Relaxed structures from a DFT study of Ga on Si's site in SiC (P63mc)

They can include metastable forms and reference structures, such as a clean host or a free molecule. Learned potentials proposed many of the starting structures, and made any amorphous part.

A periodic cell (C80GaSi79, net moment 1 μB), relaxed in HSE06:
160
Lattice="-6.1558 10.6622 0 7.6948 -2.6655 -10.0772 -12.3116 -5.3311 0" pbc="T T T"
Si 1.539 -2.665 -10.075
Si 4.617 -2.667 -10.076
Si -4.619 2.673 -10.061
Si -1.536 2.673 -10.06
Si -3.077 5.331 -10.054
Si 0.003 5.328 -10.076
Si 1.539 7.996 -10.076
C -6.157 -5.332 -8.191
C -3.076 -5.333 -8.191
C -7.695 -2.666 -8.19
C -4.616 -2.666 -8.191
C -1.538 -2.665 -8.19
C 1.539 -2.665 -8.187
C 4.616 -2.667 -8.19
C -9.234 0 -8.188
C -6.158 0 -8.192
C -3.076 0.003 -8.193
C 0 0.001 -8.189
C 3.075 0 -8.192
C -10.773 2.665 -8.188
C -7.696 2.662 -8.192
C -4.625 2.662 -8.172
C -1.53 2.663 -8.171
C 1.54 2.665 -8.187
C -6.153 5.331 -8.192
C -3.077 5.343 -8.169
C 0.001 5.331 -8.187
Si -4.617 -6.22 -7.557
Si -6.157 -3.555 -7.562
Si -3.075 -3.556 -7.563
Si 0 -3.555 -7.559
Si -7.696 -0.89 -7.56
Si -4.616 -0.885 -7.571
Si -1.539 -0.888 -7.56
Si 1.537 -0.888 -7.558
Si 4.612 -0.891 -7.565
Si -9.235 1.777 -7.558
Si -6.159 1.775 -7.554
Si -3.077 1.779 -7.556
Si 0.004 1.776 -7.55
Si 3.078 1.776 -7.558
Si -7.689 4.438 -7.566
Si -4.616 4.443 -7.553
Si -1.538 4.444 -7.551
Si 1.539 4.442 -7.557
Si 0 7.108 -7.557
Si -3.078 7.112 -7.549
C -7.707 -6.226 -5.681
C -9.234 -3.556 -5.663
C -6.159 -3.556 -5.668
C -3.074 -3.557 -5.669
C -10.772 -0.889 -5.662
C -7.696 -0.89 -5.664
C -4.616 -0.877 -5.677
C -1.539 -0.89 -5.664
C 1.535 -0.89 -5.664
C -12.312 1.778 -5.662
C -9.234 1.777 -5.663
C -6.156 1.773 -5.66
C -3.076 1.777 -5.66
C 0.003 1.775 -5.657
C -10.773 4.444 -5.664
C -7.682 4.435 -5.681
C -4.613 4.44 -5.66
C -1.536 4.443 -5.658
C -6.156 7.106 -5.663
C -3.08 7.109 -5.657
Si -4.616 -2.669 -5.069
Si -6.171 -5.341 -5.047
Si -10.771 -2.666 -5.037
Si -7.695 -2.667 -5.04
Si -1.538 -2.668 -5.04
Si -12.31 0.002 -5.038
Si -9.234 0.001 -5.039
Si -6.159 -0.003 -5.042
Si -3.075 -0.001 -5.042
Si -0.001 -0.002 -5.037
Si 3.074 -0.003 -5.041
Si -10.773 2.67 -5.039
Si -7.694 2.664 -5.042
Si -4.616 2.663 -5.039
Si -1.535 2.665 -5.038
Si -9.218 5.321 -5.048
Si -6.152 5.327 -5.04
Si -3.076 5.33 -5.037
Si -4.618 7.996 -5.038
Si -1.542 7.997 -5.04
C -9.258 -5.332 -3.152
C -4.616 -2.514 -3.209
C -6.158 0.008 -3.152
C -3.074 0.012 -3.152
C -13.86 2.656 -3.151
C -7.685 2.658 -3.152
C -12.407 5.297 -3.195
C -9.138 5.297 -3.196
C -6.131 5.329 -3.151
C -7.689 7.994 -3.15
C -10.775 -2.665 -3.149
C -7.702 -2.667 -3.15
C -12.308 0.002 -3.149
C -9.235 0.001 -3.149
C -0.006 -0.002 -3.148
C -10.773 2.674 -3.15
C -4.613 2.662 -3.149
C -1.536 2.667 -3.149
C -3.071 5.327 -3.149
C -4.618 7.994 -3.149
Si -7.715 -4.455 -2.524
Si -10.782 -4.444 -2.519
Si -12.309 -1.774 -2.518
Si -9.239 -1.777 -2.518
Si -6.177 -1.775 -2.507
Si -3.056 -1.772 -2.508
Si -13.849 0.885 -2.519
Si -10.773 0.895 -2.519
Si -7.701 0.889 -2.515
Si -4.616 0.887 -2.515
Si -1.533 0.893 -2.515
Si -15.394 3.554 -2.521
Si -12.325 3.555 -2.524
Si -9.223 3.556 -2.523
Si -6.151 3.554 -2.519
Si -3.075 3.553 -2.518
Ga -10.774 6.159 -2.492
Si -7.675 6.207 -2.523
Si -4.606 6.217 -2.519
Si -6.153 8.883 -2.517
C -10.775 -4.443 -0.624
C -12.311 -1.776 -0.625
C -9.235 -1.776 -0.624
C -6.156 -1.777 -0.62
C -13.849 0.889 -0.624
C -10.772 0.892 -0.625
C -7.695 0.89 -0.623
C -4.617 0.887 -0.623
C -1.539 0.889 -0.623
C -15.391 3.554 -0.627
C -12.313 3.561 -0.627
C -9.232 3.561 -0.626
C -6.155 3.554 -0.625
C -3.077 3.554 -0.624
C -13.854 6.219 -0.626
C -7.691 6.219 -0.624
C -4.615 6.219 -0.624
C -9.232 8.883 -0.62
C -6.155 8.885 -0.623
C -10.773 6.227 -0.517
Si -10.773 -2.666 -0.001
Si -7.696 -2.668 -0.002
Si -12.311 0.002 -0.003
Si -9.234 0.002 -0.001
Si -13.851 2.669 -0.005
Si -10.772 2.673 -0.007
Si -7.695 2.67 -0.001
Si -4.618 2.666 -0.002
Si -1.538 2.666 -0.001
Si -15.39 5.33 -0.003
Si -6.155 5.331 0
Si -3.077 5.332 -0.001
Si -4.616 7.996 0

A periodic cell (C80GaSi79, charge -1), relaxed in HSE06:
160
Lattice="-6.1558 10.6622 0 7.6948 -2.6655 -10.0772 -12.3116 -5.3311 0" pbc="T T T"
Si -4.609 2.67 -10.065
Si -1.547 2.671 -10.064
Si -3.078 5.321 -10.064
C -6.156 -5.331 -8.189
C -3.077 -5.331 -8.19
C -7.694 -2.666 -8.188
C -4.616 -2.664 -8.19
C -1.539 -2.665 -8.189
C 1.539 -2.665 -8.188
C 4.616 -2.666 -8.192
C -9.234 0 -8.189
C -6.159 0 -8.193
C -3.076 0.003 -8.194
C 0 0 -8.188
C 3.075 0.001 -8.193
C -10.774 2.666 -8.189
C -7.696 2.663 -8.193
C -4.627 2.66 -8.172
C -1.528 2.661 -8.17
C 1.54 2.665 -8.187
C -6.152 5.331 -8.194
C -3.077 5.342 -8.171
C 0 5.331 -8.189
Si -4.616 -6.218 -7.553
Si -6.154 -3.554 -7.553
Si -3.078 -3.554 -7.554
Si 0 -3.556 -7.559
Si -7.694 -0.889 -7.558
Si -4.616 -0.882 -7.564
Si -1.541 -0.887 -7.559
Si 1.537 -0.889 -7.559
Si 4.613 -0.891 -7.563
Si -9.234 1.778 -7.558
Si -6.159 1.775 -7.552
Si -3.077 1.78 -7.555
Si 3.079 1.777 -7.557
Si -7.689 4.44 -7.564
Si -4.615 4.442 -7.556
Si -1.539 4.443 -7.554
Si 1.538 4.442 -7.558
Si -3.079 7.11 -7.551
Si -0.001 7.108 -7.558
Si 0.003 1.776 -7.55
C -7.706 -6.225 -5.68
C -9.233 -3.555 -5.663
C -6.154 -3.554 -5.662
C -3.079 -3.554 -5.663
C -10.772 -0.889 -5.662
C -7.695 -0.889 -5.663
C -4.617 -0.876 -5.68
C -1.541 -0.888 -5.663
C 1.534 -0.89 -5.664
C -12.313 1.778 -5.663
C -9.234 1.777 -5.663
C -6.158 1.776 -5.66
C -3.075 1.78 -5.66
C 0.004 1.775 -5.656
C -10.773 4.444 -5.662
C -7.684 4.437 -5.68
C -4.614 4.442 -5.661
C -1.536 4.445 -5.658
C -6.157 7.107 -5.664
C -3.081 7.109 -5.658
Si -6.169 -5.338 -5.033
Si -10.77 -2.666 -5.036
Si -7.69 -2.668 -5.035
Si -4.616 -2.65 -5.033
Si -1.544 -2.668 -5.036
Si -12.31 0.003 -5.037
Si -9.232 0.001 -5.038
Si -6.154 0.001 -5.038
Si -3.08 0.003 -5.039
Si -0.003 -0.002 -5.036
Si 3.075 -0.003 -5.039
Si -10.773 2.671 -5.035
Si -7.693 2.667 -5.038
Si -4.617 2.665 -5.039
Si -1.537 2.667 -5.037
Si -9.22 5.324 -5.033
Si -6.154 5.328 -5.039
Si -3.077 5.331 -5.038
Si -4.62 7.996 -5.038
Si -1.542 7.998 -5.037
C -9.256 -5.332 -3.151
C -4.616 -2.562 -3.187
C -12.404 5.278 -3.187
C -9.143 5.281 -3.187
C -6.136 5.331 -3.15
C -10.772 -2.665 -3.148
C -7.693 -2.667 -3.149
C -12.308 0.002 -3.149
C -9.234 0 -3.149
C -6.163 0.011 -3.15
C -3.069 0.018 -3.15
C -0.007 0 -3.148
C -13.861 2.648 -3.149
C -10.773 2.669 -3.149
C -7.688 2.654 -3.15
C -4.615 2.666 -3.15
C -1.534 2.672 -3.148
C -3.074 5.326 -3.148
C -7.697 7.996 -3.149
C -4.621 7.995 -3.149
Si -7.7 -4.457 -2.529
Si -10.781 -4.445 -2.52
Si -12.308 -1.773 -2.519
Si -9.228 -1.779 -2.52
Si -6.144 -1.769 -2.529
Si -3.088 -1.767 -2.529
Si -13.852 0.884 -2.52
Si -10.77 0.895 -2.52
Si -7.692 0.89 -2.521
Si -4.618 0.889 -2.522
Si -1.54 0.895 -2.52
Si -15.393 3.552 -2.523
Si -12.327 3.558 -2.528
Si -9.22 3.561 -2.529
Si -6.155 3.554 -2.523
Si -3.077 3.553 -2.52
Ga -10.773 6.22 -2.516
Si -7.691 6.206 -2.528
Si -4.611 6.217 -2.52
Si -6.163 8.882 -2.52
C -10.774 -4.443 -0.624
C -12.311 -1.776 -0.624
C -9.233 -1.777 -0.624
C -6.152 -1.777 -0.626
C -13.85 0.887 -0.624
C -10.772 0.89 -0.624
C -7.694 0.889 -0.624
C -4.617 0.889 -0.625
C -1.539 0.89 -0.624
C -15.391 3.553 -0.627
C -12.313 3.556 -0.626
C -9.232 3.558 -0.626
C -6.156 3.554 -0.626
C -3.078 3.554 -0.624
C -13.85 6.217 -0.627
C -7.695 6.218 -0.625
C -4.616 6.219 -0.623
C -9.236 8.885 -0.626
C -6.157 8.885 -0.624
C -10.773 6.219 -0.511
Si -10.771 -2.665 -0.001
Si -7.689 -2.668 -0.009
Si -12.31 0.002 0
Si -9.233 0.001 -0.002
Si -6.155 -0.004 -0.003
Si -3.08 -0.005 -0.004
Si -0.001 0 -0.001
Si -13.849 2.669 -0.005
Si -10.772 2.673 -0.008
Si -7.698 2.669 -0.003
Si -4.619 2.665 -0.003
Si -1.538 2.666 0
Si -15.386 5.331 -0.005
Si -6.16 5.332 -0.003
Si -3.077 5.331 0
Si -7.7 7.994 -0.006
Si -4.617 7.997 -0.002

A periodic cell (C80GaSi79, charge -1), relaxed in HSE06:
160
Lattice="-6.1558 10.6622 0 7.6948 -2.6655 -10.0772 -12.3116 -5.3311 0" pbc="T T T"
Si -4.609 2.671 -10.066
Si -1.547 2.671 -10.065
Si -3.077 5.322 -10.065
C -6.156 -5.33 -8.19
C -3.077 -5.331 -8.191
C -7.694 -2.666 -8.189
C -4.616 -2.663 -8.191
C -1.539 -2.665 -8.19
C 1.539 -2.664 -8.189
C 4.616 -2.666 -8.192
C -9.234 0 -8.19
C -6.159 0.001 -8.194
C -3.076 0.004 -8.195
C 0.001 0.001 -8.189
C 3.075 0.001 -8.193
C -10.774 2.666 -8.189
C -7.696 2.663 -8.194
C -4.627 2.66 -8.173
C -1.528 2.661 -8.171
C 1.541 2.665 -8.188
C -6.152 5.332 -8.195
C -3.077 5.343 -8.171
C 0 5.332 -8.19
Si -4.616 -6.218 -7.554
Si -6.154 -3.553 -7.553
Si -3.078 -3.554 -7.554
Si 0 -3.555 -7.56
Si -7.694 -0.889 -7.558
Si -4.616 -0.881 -7.565
Si -1.54 -0.887 -7.56
Si 1.537 -0.889 -7.56
Si 4.613 -0.89 -7.563
Si -9.234 1.778 -7.558
Si -6.159 1.776 -7.553
Si -3.077 1.78 -7.556
Si 0.003 1.776 -7.55
Si 3.079 1.777 -7.558
Si -7.689 4.44 -7.565
Si -4.615 4.442 -7.556
Si -1.539 4.443 -7.555
Si 1.538 4.443 -7.559
Si -3.078 7.111 -7.552
Si -0.001 7.109 -7.559
C -7.706 -6.225 -5.68
C -9.233 -3.555 -5.663
C -6.154 -3.554 -5.663
C -3.079 -3.554 -5.664
C -10.772 -0.888 -5.663
C -7.695 -0.889 -5.664
C -4.616 -0.876 -5.681
C -1.54 -0.887 -5.664
C 1.535 -0.889 -5.665
C -12.312 1.779 -5.663
C -9.234 1.778 -5.664
C -6.158 1.776 -5.661
C -3.075 1.781 -5.661
C 0.004 1.776 -5.656
C -10.773 4.445 -5.663
C -7.684 4.437 -5.681
C -4.614 4.443 -5.662
C -1.535 4.445 -5.659
C -6.157 7.107 -5.665
C -3.08 7.11 -5.659
Si -6.169 -5.338 -5.034
Si -10.77 -2.666 -5.037
Si -7.69 -2.668 -5.036
Si -1.543 -2.668 -5.037
Si -4.616 -2.65 -5.034
Si -12.31 0.003 -5.038
Si -9.232 0.001 -5.039
Si -6.154 0.001 -5.038
Si -3.079 0.004 -5.04
Si -0.002 -0.001 -5.037
Si 3.075 -0.003 -5.04
Si -10.773 2.672 -5.036
Si -7.693 2.667 -5.038
Si -4.617 2.666 -5.04
Si -1.536 2.668 -5.038
Si -9.22 5.325 -5.034
Si -6.154 5.329 -5.04
Si -3.077 5.331 -5.039
Si -4.62 7.996 -5.038
Si -1.542 7.998 -5.038
C -9.256 -5.332 -3.152
C -4.616 -2.561 -3.188
C -6.163 0.012 -3.15
C -3.069 0.019 -3.151
C -13.861 2.648 -3.15
C -7.688 2.654 -3.15
C -4.614 2.666 -3.151
C -12.404 5.279 -3.188
C -9.143 5.281 -3.188
C -6.135 5.332 -3.151
C -7.697 7.996 -3.15
C -10.772 -2.665 -3.149
C -7.693 -2.667 -3.149
C -12.307 0.002 -3.149
C -9.233 0 -3.15
C -0.007 0 -3.149
C -10.772 2.669 -3.149
C -1.533 2.672 -3.149
C -3.073 5.327 -3.149
C -4.621 7.996 -3.15
Si -7.7 -4.457 -2.53
Si -10.78 -4.444 -2.521
Si -12.307 -1.773 -2.519
Si -9.228 -1.778 -2.52
Si -6.144 -1.768 -2.529
Si -3.088 -1.766 -2.53
Si -13.851 0.884 -2.521
Si -10.77 0.896 -2.521
Si -7.692 0.891 -2.522
Si -4.618 0.889 -2.523
Si -1.539 0.896 -2.52
Si -15.393 3.553 -2.524
Si -12.326 3.558 -2.529
Si -9.22 3.561 -2.529
Si -6.155 3.554 -2.524
Si -3.077 3.553 -2.521
Ga -10.773 6.22 -2.517
Si -7.69 6.206 -2.529
Si -4.61 6.217 -2.521
Si -6.163 8.882 -2.52
C -10.774 -4.442 -0.625
C -12.311 -1.776 -0.625
C -9.233 -1.776 -0.625
C -6.152 -1.777 -0.627
C -13.85 0.888 -0.625
C -10.772 0.89 -0.625
C -7.694 0.89 -0.624
C -4.617 0.889 -0.626
C -1.539 0.89 -0.624
C -15.391 3.553 -0.628
C -12.313 3.556 -0.627
C -9.232 3.558 -0.627
C -6.156 3.555 -0.626
C -3.078 3.554 -0.625
C -13.85 6.217 -0.627
C -7.695 6.218 -0.626
C -4.616 6.219 -0.624
C -9.236 8.885 -0.627
C -6.157 8.886 -0.624
C -10.772 6.22 -0.512
Si -10.771 -2.665 -0.001
Si -7.688 -2.668 -0.009
Si -12.31 0.002 -0.001
Si -9.233 0.001 -0.003
Si -6.155 -0.004 -0.004
Si -3.079 -0.005 -0.005
Si -0.001 0 -0.001
Si -13.849 2.669 -0.006
Si -10.771 2.673 -0.009
Si -7.698 2.669 -0.004
Si -4.619 2.666 -0.004
Si -1.538 2.666 0
Si -15.386 5.331 -0.006
Si -6.16 5.333 -0.003
Si -3.077 5.332 -0.001
Si -7.7 7.994 -0.007
Si -4.617 7.997 -0.003
